Relaxed point defects in Al17P18H3 (R3m)

Each is one defect in a periodic cell, named by the atoms that it adds and removes. Nearby atoms may have rearranged, and its site needn't be the most stable one. Unless it was free, the lattice is the bulk crystal's, which may come from another functional.

One interstitial P atom (Al34H6P37, charge +1), loosely relaxed in r2SCAN:
77
Lattice="-5.8186 -10.0782 0 -11.6373 0 0 0 -6.7188 -12.7474" pbc="T T T"
Al -13.375 -16.66 -12.73
Al -7.752 -13.382 -12.675
P -11.433 -14.554 -12.195
P -15.447 -13.507 -10.404
P -13.503 -10.151 -10.382
P -9.625 -10.077 -10.398
P -5.761 -10.112 -10.358
P -11.592 -6.754 -10.365
P -3.792 -6.791 -10.36
P -7.716 -6.748 -10.369
P -7.684 -13.463 -10.314
P -11.459 -13.586 -10.214
Al -5.741 -14.603 -9.551
Al -3.819 -11.264 -9.648
Al -11.529 -11.224 -9.644
Al -7.707 -11.211 -9.59
Al -9.66 -7.856 -9.559
Al -5.769 -7.862 -9.62
Al -1.859 -7.907 -9.56
Al -9.515 -14.676 -9.452
Al -13.525 -14.631 -9.526
P -15.312 -11.34 -7.277
P -11.555 -11.267 -7.244
P -7.858 -11.297 -7.208
P -13.538 -7.888 -7.171
P -9.677 -7.869 -7.166
P -5.817 -7.689 -7.243
P -11.581 -4.517 -7.16
P -7.703 -4.517 -7.154
P -3.801 -4.514 -7.118
H -4.766 -10.657 -6.702
H -5.755 -8.98 -6.677
H -6.756 -10.66 -6.605
Al -13.466 -10.142 -6.422
Al -11.611 -6.756 -6.351
Al -3.835 -6.736 -6.388
Al -5.765 -3.4 -6.36
Al -9.706 -10.09 -6.337
Al -7.789 -6.731 -6.316
Al -9.64 -3.433 -6.35
Al -1.878 -3.423 -6.334
P -13.561 -10.182 -4.066
P -5.804 -10.102 -4.113
P -3.992 -6.728 -4.051
P -9.677 -10.102 -3.951
P -9.671 -3.357 -3.991
P -5.808 -3.39 -3.982
P -1.943 -3.362 -3.975
P -11.706 -6.753 -3.942
P -7.815 -6.754 -3.931
Al -13.717 -7.931 -3.441
Al -11.62 -4.463 -3.281
Al -15.57 -11.16 -3.216
Al -11.611 -11.227 -3.197
Al -7.653 -11.175 -3.218
Al -5.871 -7.957 -3.221
Al -9.77 -7.865 -3.155
Al -7.752 -4.5 -3.187
Al -3.87 -4.512 -3.208
P -14.077 -7.971 -1.116
H -13.25 -6.836 -1.04
P -11.513 -4.18 -0.91
P -5.971 -7.867 -0.821
P -7.724 -4.456 -0.795
P -3.859 -4.514 -0.81
P -1.818 -1.201 -0.821
P -5.723 -1.117 -0.809
P -9.546 -0.978 -0.817
P -9.597 -7.925 -0.674
H -11.206 -5.47 -0.447
H -12.019 -6.733 -0.072
Al -4.102 -6.739 -0.028
Al -13.559 -3.401 -0.002
Al -5.779 -3.354 -0.015
Al -9.561 -3.174 -0.029
Al -3.715 -0.131 -0.004
Al -11.565 -0.017 -0.013

One interstitial P atom (Al34H6P37, charge +3), relaxed in r2SCAN:
77
Lattice="-5.8186 -10.0782 0 -11.6373 0 0 0 -6.7188 -12.7474" pbc="T T T"
Al -3.874 -13.358 -12.716
Al -7.769 -13.313 -12.672
Al -5.856 -10.055 -12.72
Al -2.003 -10.11 -12.714
Al -9.675 -10.013 -12.728
Al -11.556 -6.761 -12.681
Al -7.789 -6.762 -12.727
Al -3.984 -6.77 -12.671
H -11.625 -13.48 -11.595
P -15.556 -13.443 -10.374
P -13.607 -10.056 -10.37
P -9.73 -10.059 -10.367
P -7.795 -6.717 -10.366
P -7.79 -13.435 -10.338
P -5.852 -10.072 -10.336
P -11.665 -6.716 -10.336
P -3.911 -6.711 -10.337
P -11.675 -13.435 -10.181
Al -5.848 -14.553 -9.556
Al -7.799 -11.182 -9.598
Al -3.906 -11.194 -9.613
Al -11.657 -11.139 -9.551
Al -5.86 -7.828 -9.593
Al -1.969 -7.827 -9.553
Al -13.649 -14.589 -9.532
Al -9.697 -14.567 -9.525
Al -9.716 -7.833 -9.549
P -15.37 -11.281 -7.246
P -7.93 -11.266 -7.224
P -11.65 -11.189 -7.181
P -13.594 -7.83 -7.18
P -9.726 -7.819 -7.164
P -5.837 -7.653 -7.22
P -11.654 -4.463 -7.182
P -7.775 -4.467 -7.162
P -3.904 -4.456 -7.168
H -6.803 -10.627 -6.674
H -4.853 -10.62 -6.708
H -5.808 -8.949 -6.665
Al -11.662 -13.422 -6.369
Al -13.548 -10.055 -6.37
Al -9.763 -10.042 -6.366
Al -11.67 -6.699 -6.395
Al -7.818 -6.685 -6.366
Al -3.858 -6.67 -6.382
Al -9.71 -3.393 -6.366
Al -1.967 -3.394 -6.379
P -5.826 -10.084 -4.09
P -13.607 -10.092 -4.003
P -9.728 -10.079 -3.971
P -11.709 -6.685 -3.993
P -7.777 -6.707 -3.971
P -3.9 -6.687 -4.014
P -1.989 -3.369 -4.011
P -9.714 -3.34 -4.001
P -5.854 -3.349 -3.99
Al -7.708 -11.197 -3.342
Al -13.631 -7.854 -3.29
Al -5.796 -7.893 -3.348
Al -9.774 -7.801 -3.325
Al -11.661 -4.433 -3.288
Al -15.586 -11.161 -3.245
Al -11.676 -11.196 -3.203
Al -7.787 -4.455 -3.205
Al -3.921 -4.463 -3.224
P -7.775 -8.941 -1.715
P -13.764 -7.934 -0.899
P -9.543 -7.932 -0.875
P -5.901 -7.851 -0.863
P -11.644 -4.246 -0.902
P -1.964 -1.03 -0.863
P -7.777 -4.433 -0.814
P -3.925 -4.444 -0.825
P -9.69 -1.112 -0.844
P -5.857 -1.12 -0.811
H -12.622 -7.255 -0.428
H -11.637 -5.566 -0.416

One interstitial P atom (Al34H6P37, charge +5), loosely relaxed in r2SCAN:
77
Lattice="-5.8186 -10.0782 0 -11.6373 0 0 0 -6.7188 -12.7474" pbc="T T T"
Al -13.644 -16.753 -12.722
Al -9.751 -10.023 -12.726
Al -7.778 -11.274 -10.667
Al -5.775 -7.796 -10.691
P -11.632 -13.448 -10.59
P -7.751 -13.556 -10.404
P -15.467 -13.531 -10.418
P -13.483 -10.1 -10.42
P -9.729 -10.097 -10.353
P -11.621 -6.746 -10.405
P -3.79 -6.682 -10.406
P -7.765 -6.687 -10.349
P -5.773 -10.112 -10.039
Al -3.684 -11.324 -9.738
Al -5.77 -14.598 -9.621
Al -13.435 -14.495 -9.611
Al -9.823 -14.492 -9.63
Al -11.621 -11.36 -9.609
Al -1.898 -7.881 -9.626
Al -9.688 -7.848 -9.623
P -5.857 -10.051 -7.845
P -15.601 -11.149 -7.347
P -13.559 -7.839 -7.251
P -11.692 -11.209 -7.197
P -9.742 -7.799 -7.245
P -11.621 -4.493 -7.246
P -7.762 -4.405 -7.201
P -3.919 -4.445 -7.225
P -7.668 -11.088 -6.966
P -5.862 -7.964 -6.988
Al -3.783 -6.685 -6.47
Al -1.914 -3.457 -6.467
Al -15.574 -13.446 -6.392
Al -13.602 -10.021 -6.399
Al -9.829 -9.98 -6.422
Al -11.662 -6.706 -6.416
Al -7.905 -6.635 -6.417
Al -5.833 -3.339 -6.336
H -7.136 -10.775 -5.694
H -5.881 -8.564 -5.708
H -5.428 -10.296 -5.097
P -3.893 -6.74 -4.101
P -1.934 -3.363 -4.098
P -13.595 -10.096 -4.02
P -9.678 -10.098 -4.041
P -11.648 -6.726 -4.038
P -7.746 -6.741 -4.038
P -9.7 -3.352 -4.016
P -5.828 -3.368 -3.822
P -5.748 -10.131 -3.723
Al -13.587 -7.842 -3.306
Al -9.709 -7.842 -3.305
Al -11.643 -4.487 -3.299
Al -3.797 -4.538 -3.274
Al -7.783 -11.262 -3.206
Al -11.632 -11.125 -3.235
Al -5.791 -7.801 -3.205
Al -7.824 -4.534 -3.224
Al -15.422 -11.26 -3.096
Al -5.773 -3.376 -1.023
P -13.693 -7.896 -0.933
P -9.554 -7.913 -0.938
P -5.765 -7.874 -0.851
P -3.786 -4.53 -0.878
P -11.628 -4.334 -0.927
P -1.88 -1.146 -0.853
P -9.653 -1.13 -0.764
P -7.774 -4.517 -0.667
P -5.789 -1.064 -0.667
H -12.588 -7.259 -0.337
H -10.628 -7.29 -0.261
H -11.6 -5.61 -0.325
Al -9.54 -10.073 -0.03
Al -7.678 -6.849 -0.031
Al -3.895 -6.738 -0.028
Al -1.924 -3.338 -0.029
Al -11.607 -0.019 -0.022

One interstitial P atom (Al34H6P37, charge -1), loosely relaxed in r2SCAN:
77
Lattice="-5.8186 -10.0782 0 -11.6373 0 0 0 -6.7188 -12.7474" pbc="T T T"
Al -9.706 -10.074 -12.738
Al -2.126 -9.902 -12.704
Al -3.96 -6.776 -12.706
H -10.192 -12.805 -12.359
P -15.537 -13.488 -10.363
P -11.706 -13.486 -10.423
P -7.8 -13.525 -10.405
P -9.768 -10.139 -10.363
P -11.681 -6.768 -10.358
P -7.819 -6.738 -10.376
P -13.629 -10.098 -10.341
P -5.864 -10.118 -10.342
P -3.928 -6.735 -10.343
Al -7.814 -11.273 -9.667
Al -13.562 -14.56 -9.564
Al -5.842 -14.601 -9.576
Al -9.821 -14.541 -9.59
Al -11.7 -11.328 -9.59
Al -3.913 -11.251 -9.605
Al -9.73 -7.886 -9.582
Al -5.877 -7.854 -9.63
Al -1.987 -7.867 -9.551
P -7.941 -11.355 -7.277
P -15.397 -11.334 -7.209
P -11.687 -11.236 -7.196
P -13.595 -7.871 -7.164
P -9.708 -7.884 -7.18
P -5.823 -7.683 -7.244
P -11.659 -4.53 -7.172
P -7.794 -4.504 -7.165
P -3.905 -4.506 -7.187
H -6.843 -10.682 -6.713
H -5.844 -8.969 -6.663
H -4.864 -10.681 -6.619
Al -9.778 -10.133 -6.405
Al -11.652 -6.77 -6.355
Al -7.798 -6.711 -6.372
Al -5.849 -3.395 -6.372
Al -13.562 -10.102 -6.336
Al -3.853 -6.706 -6.338
Al -9.723 -3.457 -6.314
Al -1.976 -3.46 -6.345
P -9.716 -10.219 -4.051
P -5.85 -10.136 -4.088
P -13.627 -10.147 -3.971
P -11.641 -6.83 -3.961
P -7.703 -6.764 -4.016
P -3.887 -6.766 -3.973
P -5.855 -3.417 -3.979
P -1.96 -3.415 -3.979
P -9.738 -3.411 -3.934
Al -9.603 -7.976 -3.368
Al -11.677 -11.254 -3.19
Al -15.624 -11.205 -3.185
Al -7.71 -11.217 -3.211
Al -5.793 -7.979 -3.203
Al -11.664 -4.569 -3.18
Al -7.793 -4.541 -3.174
Al -3.901 -4.521 -3.181
Al -13.622 -7.923 -3.124
P -9.179 -8.165 -1.05
P -10.33 -6.378 -0.997
H -11.645 -7.011 -0.858
P -13.503 -7.858 -0.799
P -5.649 -7.869 -0.81
P -7.763 -4.523 -0.784
P -3.897 -4.496 -0.786
P -11.818 -4.089 -0.823
P -9.703 -1.149 -0.794
P -5.871 -1.146 -0.795
P -2.004 -1.038 -0.81
H -12.133 -5.279 -0.118
Al -13.624 -10.035 -0.034
Al -15.378 -6.769 -0.015
Al -7.547 -6.791 -0.035
Al -5.838 -3.387 -0.006
Al -11.641 -0.018 -0.012

One interstitial P atom (Al34H6P37, charge -3), loosely relaxed in r2SCAN:
77
Lattice="-5.8186 -10.0782 0 -11.6373 0 0 0 -6.7188 -12.7474" pbc="T T T"
H -11.932 -13.614 -11.621
P -15.561 -13.475 -10.426
P -7.766 -13.42 -10.422
P -13.517 -10.127 -10.4
P -9.684 -10.096 -10.423
P -5.831 -10.089 -10.39
P -11.683 -6.748 -10.399
P -7.809 -6.743 -10.428
P -3.89 -6.65 -10.403
P -11.738 -13.502 -10.217
Al -3.852 -11.213 -9.695
Al -5.817 -7.813 -9.693
Al -5.876 -14.571 -9.62
Al -9.734 -7.883 -9.62
Al -2.001 -7.876 -9.625
Al -13.689 -14.625 -9.533
Al -9.694 -14.448 -9.428
Al -11.534 -11.257 -9.428
Al -7.765 -11.204 -9.358
P -9.462 -12.178 -8.004
P -15.456 -11.297 -7.315
P -5.874 -7.738 -7.313
P -13.627 -7.867 -7.219
P -9.751 -7.941 -7.225
P -11.754 -4.472 -7.225
P -7.828 -4.519 -7.167
P -11.956 -11.146 -7.091
H -5.161 -10.891 -7.07
H -6.195 -9.102 -7.068
P -3.993 -4.778 -7.09
P -7.301 -10.933 -6.948
Al -7.931 -13.274 -6.561
Al -9.644 -10.307 -6.561
Al -11.62 -13.426 -6.48
Al -7.843 -6.755 -6.445
Al -11.683 -6.744 -6.446
Al -9.773 -3.415 -6.446
Al -13.78 -10.028 -6.307
Al -3.937 -6.919 -6.308
H -6.34 -10.386 -6.005
P -9.725 -10.155 -4.118
P -7.767 -6.76 -4.051
P -9.739 -3.35 -4.052
P -2.018 -3.345 -4.117
P -5.828 -10.086 -3.964
P -11.69 -6.752 -4.033
P -5.862 -3.386 -4.05
P -13.644 -10.084 -3.948
P -3.917 -6.775 -3.948
Al -9.715 -7.906 -3.36
Al -11.705 -4.464 -3.359
Al -11.662 -11.219 -3.259
Al -7.748 -11.192 -3.261
Al -7.802 -4.504 -3.27
Al -3.909 -4.491 -3.259
Al -15.601 -11.178 -3.187
Al -5.843 -7.925 -3.188
Al -13.622 -7.865 -3.103
P -9.53 -7.953 -0.954
P -11.653 -4.277 -0.953
P -7.774 -4.486 -0.867
P -3.899 -4.502 -0.85
P -5.851 -1.127 -0.85
P -1.973 -1.139 -0.852
P -13.498 -7.791 -0.784
P -5.814 -7.839 -0.815
P -9.694 -1.113 -0.815
H -10.71 -7.329 -0.507
H -11.703 -5.607 -0.507
Al -5.845 -10.094 -0.052
Al -13.604 -9.998 -0.075
Al -15.463 -6.782 -0.073
Al -7.707 -6.713 -0.022
Al -5.834 -3.369 -0.029
Al -9.67 -3.316 -0.022
Al -2.001 -3.343 -0.019
Al -3.897 -0.062 -0.022

One interstitial P atom (Al34H6P37, charge +2, atomic moments summing to 0.4 μB), relaxed in r2SCAN:
77
Lattice="-5.8186 -10.0782 0 -11.6373 0 0 0 -6.7188 -12.7474" pbc="T T T"
Al -7.746 -13.335 -12.691
Al -3.866 -13.348 -12.731
Al -5.852 -10.059 -12.737
Al -2.013 -10.119 -12.729
Al -9.681 -10.009 -12.745
Al -7.79 -6.752 -12.745
Al -3.97 -6.778 -12.682
Al -11.589 -6.728 -12.71
H -11.598 -13.487 -11.595
P -15.545 -13.437 -10.374
P -13.605 -10.063 -10.374
P -9.731 -10.06 -10.376
P -7.793 -6.713 -10.376
P -7.784 -13.436 -10.347
P -5.849 -10.074 -10.345
P -11.665 -6.713 -10.349
P -3.908 -6.715 -10.341
P -11.66 -13.437 -10.182
Al -5.839 -14.552 -9.563
Al -7.798 -11.183 -9.606
Al -3.9 -11.195 -9.612
Al -11.66 -11.14 -9.557
Al -9.72 -7.829 -9.561
Al -5.86 -7.829 -9.598
Al -1.961 -7.83 -9.561
Al -13.644 -14.579 -9.543
Al -9.684 -14.572 -9.522
P -15.38 -11.273 -7.242
P -7.94 -11.264 -7.231
P -11.664 -11.189 -7.189
P -13.596 -7.826 -7.184
P -9.724 -7.818 -7.177
P -5.844 -7.644 -7.225
P -11.655 -4.461 -7.184
P -7.779 -4.458 -7.174
P -3.901 -4.459 -7.162
H -6.822 -10.621 -6.665
H -4.858 -10.615 -6.687
H -5.826 -8.934 -6.654
Al -11.663 -13.422 -6.37
Al -13.555 -10.05 -6.365
Al -9.779 -10.043 -6.37
Al -11.667 -6.7 -6.393
Al -7.824 -6.67 -6.362
Al -3.863 -6.675 -6.367
Al -9.714 -3.387 -6.362
Al -1.966 -3.389 -6.369
P -5.833 -10.081 -4.111
P -13.619 -10.09 -4
P -9.744 -10.087 -3.996
P -11.694 -6.697 -3.999
P -7.783 -6.702 -3.988
P -3.921 -6.702 -4.001
P -5.856 -3.354 -3.993
P -9.721 -3.335 -3.998
P -1.99 -3.347 -4.004
Al -7.719 -11.159 -3.307
Al -5.837 -7.909 -3.293
Al -13.628 -7.844 -3.29
Al -9.75 -7.823 -3.292
Al -11.669 -4.442 -3.291
Al -15.609 -11.151 -3.241
Al -11.68 -11.195 -3.216
Al -7.793 -4.463 -3.213
Al -3.915 -4.469 -3.227
P -7.818 -8.954 -1.59
P -13.728 -7.913 -0.896
P -9.596 -7.907 -0.857
P -11.645 -4.27 -0.9
P -5.83 -7.807 -0.828
P -7.78 -4.439 -0.816
P -3.922 -4.443 -0.83
P -9.7 -1.1 -0.838
P -5.856 -1.119 -0.818
P -1.963 -1.098 -0.83
H -12.541 -7.298 -0.454
H -11.585 -5.595 -0.433

One interstitial P atom (Al34H6P37, charge +4, atomic moments summing to 0.5 μB), loosely relaxed in r2SCAN:
77
Lattice="-5.8186 -10.0782 0 -11.6373 0 0 0 -6.7188 -12.7474" pbc="T T T"
Al -13.691 -16.775 -12.739
Al -5.809 -7.817 -10.7
P -11.634 -13.455 -10.558
P -15.498 -13.557 -10.411
P -7.769 -13.495 -10.398
P -13.488 -10.089 -10.432
P -9.715 -10.114 -10.393
P -11.637 -6.745 -10.396
P -7.806 -6.713 -10.365
P -3.816 -6.703 -10.4
P -5.769 -10.105 -9.968
Al -3.672 -11.344 -9.768
Al -5.833 -14.595 -9.599
Al -13.454 -14.518 -9.623
Al -9.804 -14.512 -9.628
Al -11.621 -11.334 -9.622
Al -7.883 -11.306 -9.586
Al -9.725 -7.892 -9.607
Al -1.911 -7.877 -9.608
P -5.347 -9.789 -7.89
P -15.373 -11.113 -7.36
P -8.1 -11.382 -7.215
P -11.718 -11.238 -7.212
P -9.711 -7.882 -7.227
P -13.5 -7.809 -7.225
P -11.667 -4.453 -7.223
P -3.953 -4.494 -7.225
P -7.785 -4.431 -7.222
P -5.699 -7.848 -6.985
H -6.975 -10.709 -6.68
Al -7.891 -6.662 -6.452
Al -15.582 -13.447 -6.412
Al -9.864 -10.085 -6.361
Al -13.495 -9.987 -6.356
Al -11.587 -6.684 -6.412
Al -3.697 -6.641 -6.383
Al -2.014 -3.482 -6.384
Al -5.848 -3.363 -6.349
H -5.763 -8.5 -5.726
H -5.735 -10.343 -5.223
P -7.727 -6.744 -4.088
P -9.694 -3.346 -4.058
P -13.585 -10.077 -3.987
P -9.71 -10.091 -3.993
P -11.611 -6.716 -4.026
P -3.858 -6.739 -4.026
P -1.937 -3.391 -4.03
P -5.81 -3.368 -3.9
P -5.81 -10.146 -3.819
Al -13.541 -7.825 -3.262
Al -9.675 -7.836 -3.291
Al -11.621 -4.477 -3.284
Al -7.795 -4.52 -3.275
Al -7.808 -11.262 -3.214
Al -15.463 -11.245 -3.163
Al -11.643 -11.163 -3.22
Al -5.8 -7.819 -3.223
Al -3.825 -4.526 -3.228
P -13.691 -7.892 -0.892
P -9.526 -7.889 -0.919
P -5.81 -7.87 -0.855
P -7.795 -4.516 -0.87
P -11.604 -4.319 -0.913
P -1.904 -1.135 -0.856
P -3.803 -4.524 -0.827
Al -5.798 -3.385 -0.836
P -9.698 -1.143 -0.812
P -5.807 -1.056 -0.66
H -10.638 -7.274 -0.31
H -11.609 -5.605 -0.335
H -12.61 -7.283 -0.215
Al -9.554 -10.057 -0.022
Al -3.928 -6.755 -0.025
Al -7.684 -6.731 -0.014
Al -9.667 -3.34 -0.002
Al -1.915 -3.325 -0.039
Al -11.629 -0.016 -0.022

One interstitial P atom (Al34H6P37, charge -2, atomic moments summing to 0.4 μB), relaxed in r2SCAN:
77
Lattice="-5.8186 -10.0782 0 -11.6373 0 0 0 -6.7188 -12.7474" pbc="T T T"
H -11.754 -13.509 -11.582
P -15.556 -13.472 -10.449
P -7.786 -13.433 -10.391
P -13.584 -10.12 -10.429
P -9.705 -10.109 -10.39
P -5.855 -10.102 -10.442
P -11.688 -6.75 -10.4
P -7.807 -6.74 -10.449
P -3.917 -6.711 -10.429
P -11.678 -13.465 -10.169
Al -3.902 -11.22 -9.675
Al -5.849 -7.851 -9.675
Al -13.666 -14.611 -9.574
Al -5.859 -14.568 -9.627
Al -9.726 -7.872 -9.625
Al -2.005 -7.88 -9.633
Al -9.681 -14.57 -9.47
Al -11.635 -11.182 -9.47
Al -7.776 -11.211 -9.404
P -9.38 -12.135 -7.729
P -15.542 -11.263 -7.302
P -5.89 -7.825 -7.302
P -13.621 -7.863 -7.239
P -9.739 -7.894 -7.235
P -11.706 -4.486 -7.236
P -7.791 -4.496 -7.206
P -11.932 -11.126 -7.133
P -7.256 -10.909 -7.089
H -5.36 -10.945 -7.057
H -6.341 -9.244 -7.054
P -3.967 -4.771 -7.133
Al -15.555 -13.469 -6.49
Al -11.595 -13.412 -6.506
Al -7.841 -13.342 -6.518
Al -9.656 -10.198 -6.518
Al -7.807 -6.734 -6.489
Al -13.796 -10.042 -6.383
Al -3.959 -6.926 -6.383
Al -11.685 -6.745 -6.448
H -5.897 -10.125 -5.254
P -9.739 -10.128 -4.115
P -7.784 -6.745 -4.085
P -9.731 -3.372 -4.085
P -5.857 -3.383 -4.082
P -2.002 -3.373 -4.114
P -13.648 -10.079 -4.01
P -11.702 -6.758 -4.038
P -3.913 -6.783 -4.01
P -5.854 -10.1 -3.831
Al -9.723 -7.883 -3.352
Al -11.687 -4.481 -3.352
Al -7.846 -11.25 -3.254
Al -11.682 -11.22 -3.295
Al -7.791 -4.5 -3.283
Al -3.92 -4.51 -3.294
Al -15.516 -11.247 -3.198
Al -5.859 -7.816 -3.198
Al -13.634 -7.874 -3.115
P -9.544 -7.953 -0.953
P -11.659 -4.286 -0.953
P -7.778 -4.49 -0.877
P -3.909 -4.518 -0.89
P -5.868 -1.126 -0.891
P -1.976 -1.14 -0.866
P -5.842 -7.852 -0.826
P -13.504 -7.797 -0.797
P -9.722 -1.132 -0.827
H -10.737 -7.342 -0.515
H -11.726 -5.624 -0.513
Al -13.616 -10.004 -0.096
Al -15.471 -6.79 -0.096
Al -5.831 -3.366 -0.068
Al -2.021 -3.358 -0.051
Al -3.92 -0.072 -0.051
Al -7.734 -6.708 -0.009
Al -9.676 -3.343 -0.008
Al -0.038 -0.021 -0.036

One interstitial H atom (Al34H7P36, charge +1), loosely relaxed in r2SCAN:
77
Lattice="-5.8186 -10.0782 0 -11.6373 0 0 0 -6.7188 -12.7474" pbc="T T T"
Al -7.676 -13.431 -12.741
Al -3.922 -13.425 -12.734
Al -5.806 -10.082 -12.74
Al -9.643 -10.029 -12.74
Al -1.972 -10.029 -12.736
Al -7.762 -6.781 -12.734
Al -3.848 -6.782 -12.732
Al -11.625 -6.722 -12.733
H -11.623 -13.458 -11.519
P -15.52 -13.45 -10.356
P -7.747 -13.455 -10.364
P -13.575 -10.083 -10.359
P -9.694 -10.081 -10.363
P -7.76 -6.735 -10.356
P -3.87 -6.734 -10.355
P -5.818 -10.092 -10.338
P -11.634 -6.732 -10.341
P -11.632 -13.443 -10.126
Al -7.762 -11.215 -9.6
Al -3.869 -11.21 -9.594
Al -5.813 -7.843 -9.594
Al -13.624 -14.597 -9.521
Al -9.636 -14.598 -9.52
Al -5.812 -14.574 -9.549
Al -11.631 -11.139 -9.517
Al -9.697 -7.847 -9.547
Al -1.929 -7.847 -9.547
P -15.342 -11.29 -7.216
P -7.896 -11.292 -7.221
P -13.555 -7.84 -7.157
P -9.681 -7.839 -7.158
P -5.799 -7.656 -7.218
P -11.617 -4.484 -7.159
P -7.739 -4.481 -7.152
P -11.615 -11.206 -7.147
P -3.86 -4.476 -7.15
H -6.786 -10.648 -6.648
H -4.815 -10.638 -6.636
H -5.793 -8.949 -6.643
Al -11.621 -6.722 -6.356
Al -13.514 -10.067 -6.339
Al -9.722 -10.065 -6.337
Al -7.777 -6.694 -6.337
Al -3.824 -6.69 -6.337
Al -9.675 -3.408 -6.336
Al -5.804 -3.366 -6.335
Al -1.926 -3.408 -6.335
P -5.818 -10.092 -4.104
P -13.581 -10.11 -3.975
P -9.686 -10.109 -3.971
P -11.632 -6.731 -3.955
P -7.728 -6.732 -3.973
P -3.895 -6.73 -3.973
P -5.819 -3.374 -3.958
P -1.948 -3.353 -3.97
P -9.683 -3.348 -3.972
Al -13.59 -7.862 -3.26
Al -9.667 -7.861 -3.261
Al -11.63 -4.463 -3.26
Al -15.591 -11.156 -3.214
Al -11.632 -11.207 -3.18
Al -7.673 -11.161 -3.214
Al -5.808 -7.945 -3.214
Al -7.759 -4.493 -3.181
Al -3.873 -4.491 -3.181
P -13.731 -7.939 -0.867
P -9.5 -7.946 -0.871
P -11.627 -4.27 -0.871
P -5.794 -7.855 -0.811
P -7.742 -4.48 -0.786
P -3.866 -4.478 -0.787
P -9.693 -1.109 -0.811
P -5.803 -1.124 -0.785
P -1.914 -1.111 -0.811
H -12.591 -7.287 -0.386
H -10.638 -7.257 -0.4
H -11.616 -5.594 -0.383

One interstitial H atom (Al34H7P36, charge -1), loosely relaxed in r2SCAN:
77
Lattice="-5.8186 -10.0782 0 -11.6373 0 0 0 -6.7188 -12.7474" pbc="T T T"
Al -7.397 -13.308 -12.651
Al -9.655 -10.054 -12.742
Al -1.975 -10.062 -12.739
Al -4.262 -13.3 -12.641
H -5.815 -12.513 -12.085
P -11.642 -13.468 -10.465
P -13.564 -10.107 -10.361
P -9.72 -10.111 -10.362
P -11.641 -6.744 -10.363
P -7.779 -6.722 -10.363
P -3.873 -6.728 -10.363
P -15.506 -13.498 -10.309
P -7.778 -13.489 -10.317
P -5.819 -10.094 -10.346
Al -13.497 -14.539 -9.581
Al -9.781 -14.542 -9.589
Al -11.64 -11.316 -9.591
Al -7.765 -11.235 -9.627
Al -3.871 -11.241 -9.627
Al -9.702 -7.865 -9.572
Al -1.94 -7.862 -9.572
Al -5.825 -7.836 -9.643
Al -5.824 -14.581 -9.539
P -5.815 -7.66 -7.252
P -15.346 -11.298 -7.236
P -7.914 -11.295 -7.233
P -11.636 -11.206 -7.184
P -9.697 -7.856 -7.171
P -13.565 -7.85 -7.171
P -7.745 -4.484 -7.179
P -3.878 -4.488 -7.185
P -11.634 -4.515 -7.146
H -4.82 -10.655 -6.65
H -5.8 -8.949 -6.686
H -6.799 -10.661 -6.646
Al -7.795 -6.691 -6.365
Al -3.838 -6.691 -6.364
Al -9.681 -3.423 -6.363
Al -5.812 -3.365 -6.376
Al -1.951 -3.422 -6.361
Al -13.522 -10.074 -6.337
Al -9.75 -10.079 -6.337
Al -11.632 -6.75 -6.331
P -5.826 -10.145 -4.165
P -13.599 -10.101 -3.962
P -9.691 -10.107 -3.962
P -7.741 -6.741 -4.005
P -3.914 -6.741 -4.003
P -9.697 -3.369 -3.997
P -5.826 -3.361 -3.991
P -1.954 -3.37 -3.994
P -11.644 -6.766 -3.922
Al -5.826 -7.989 -3.286
Al -11.641 -4.488 -3.255
Al -15.604 -11.179 -3.218
Al -11.644 -11.203 -3.161
Al -7.68 -11.182 -3.217
Al -13.63 -7.858 -3.172
Al -9.656 -7.863 -3.174
Al -7.759 -4.495 -3.214
Al -3.889 -4.496 -3.211
P -5.823 -7.995 -0.93
P -11.63 -4.306 -0.87
P -9.404 -7.859 -0.801
P -13.881 -7.842 -0.798
P -7.764 -4.441 -0.844
P -3.868 -4.44 -0.839
P -9.688 -1.14 -0.818
P -5.813 -1.084 -0.774
P -1.937 -1.15 -0.816
H -10.583 -7.278 -0.297
H -12.708 -7.243 -0.293
H -11.607 -5.601 -0.316
Al -13.608 -10.067 -0.006
Al -9.658 -10.078 -0.005
Al -5.818 -3.388 -0.004
Al -11.637 -0.062 -0.014
